Relaxed surfaces of CuTe (Fm-3m)

Miller indices refer to the conventional cell with roughly a = 5.4 Å. A slab's termination, or an adsorbate's site, needn't be the most stable one. Unless it was free, the lattice is the bulk crystal's, which may come from another functional.

A (111) slab (10 Cu and 10 Te atoms), relaxed in r2SCAN+rVV10:
20
Lattice="3.8419 0 0 0 6.6544 0 0 0 29.9446" pbc="T T F"
Te 0 4.545 8.225
Te 1.921 1.404 8.47
Cu 0 0.127 9.526
Cu 1.921 5.239 9.814
Cu 0 2.605 9.94
Te 1.921 3.342 11.745
Te 0 6.609 12.032
Cu 1.921 1.131 13.331
Cu 0 4.407 13.382
Te 0 2.218 14.972
Te 1.921 5.545 14.972
Cu 0 0.029 16.563
Cu 1.921 3.306 16.613
Te 0 4.482 17.912
Te 1.921 1.094 18.199
Cu 0 1.831 20.005
Cu 1.921 5.851 20.131
Cu 0 4.309 20.419
Te 1.921 3.032 21.474
Te 0 6.545 21.72

A (111) slab (5 Cu and 5 Te atoms), relaxed in r2SCAN+rVV10 with the first 4 atoms held:
10
Lattice="3.8419 0 0 -1.921 3.3272 0 0 0 28.3761" pbc="T T F"
Cu 0 2.218 11.835
Te 0 0 13.404
Cu 1.921 1.109 14.972
Te 0 2.218 16.541
Te 0 2.218 7.245
Cu 0 0 8.602
Te 1.921 1.109 10.298
Cu 0 0 18.104
Te 1.921 1.109 19.834
Cu 0 2.218 20.915

A (211) slab (14 Cu and 14 Te atoms), relaxed in r2SCAN+rVV10:
28
Lattice="3.8419 0 0 0 9.4107 0 0 0 28.6779" pbc="T T F"
Te 0 5.259 6.939
Te 1.921 1.888 7.861
Cu 1.921 6.458 8.086
Cu 0 3.488 8.828
Cu 0 0.939 9.228
Te 0 7.754 9.219
Te 1.921 4.565 10.459
Cu 1.921 0.101 10.565
Cu 0 6.256 11.441
Te 0 1.526 11.774
Te 1.921 7.76 12.603
Cu 1.921 3.173 12.678
Te 0 4.738 13.754
Cu 0 9.324 13.796
Te 1.921 1.536 14.924
Cu 1.921 6.361 14.882
Cu 0 3.101 16
Te 0 7.924 16.075
Te 1.921 4.748 16.904
Cu 1.921 0.018 17.237
Cu 0 6.172 18.113
Te 0 1.709 18.219
Cu 1.921 5.335 19.45
Te 1.921 7.93 19.459
Cu 1.921 2.785 19.85
Cu 0 9.226 20.592
Te 0 4.386 20.817
Te 1.921 1.015 21.739

A (311) slab (20 Cu and 20 Te atoms), relaxed in r2SCAN+rVV10 with the first 18 atoms held:
40
Lattice="6.6544 0 0 2.2181 7.3567 0 0 0 30.642" pbc="T T F"
Cu 4.436 0.669 12.045
Cu 5.545 4.347 12.045
Te 6.654 2.006 12.864
Te 7.763 5.685 12.864
Cu 2.218 3.344 13.683
Cu 3.327 7.022 13.683
Te 3.327 1.003 14.502
Te 4.436 4.682 14.502
Cu 5.545 2.341 15.321
Cu 6.654 6.019 15.321
Te 0 0 16.14
Te 1.109 3.678 16.14
Cu 2.218 1.338 16.959
Cu 3.327 5.016 16.959
Te 4.436 2.675 17.778
Te 5.545 6.354 17.778
Cu 5.545 0.334 18.597
Cu 6.654 4.013 18.597
Te 2.713 1.197 7.571
Te 3.794 4.873 7.551
Cu 4.663 2.617 8.571
Cu 5.763 6.285 8.601
Cu 2.316 3.353 9.037
Cu 3.411 6.962 9.032
Te 5.486 0.383 9.504
Te 6.576 4.015 9.53
Cu 1.214 1.64 10.486
Te 3.352 2.999 11.406
Te 4.467 6.683 11.399
Te 1.079 1.677 19.243
Te 2.193 5.361 19.236
Cu 4.331 6.72 20.156
Te 4.496 0.621 21.138
Te 5.623 4.345 21.112
Cu 2.134 1.398 21.61
Cu 3.23 5.006 21.605
Cu 6.437 2.075 22.041
Cu 7.537 5.743 22.071
Te 1.751 3.487 23.091
Te 2.832 7.163 23.071
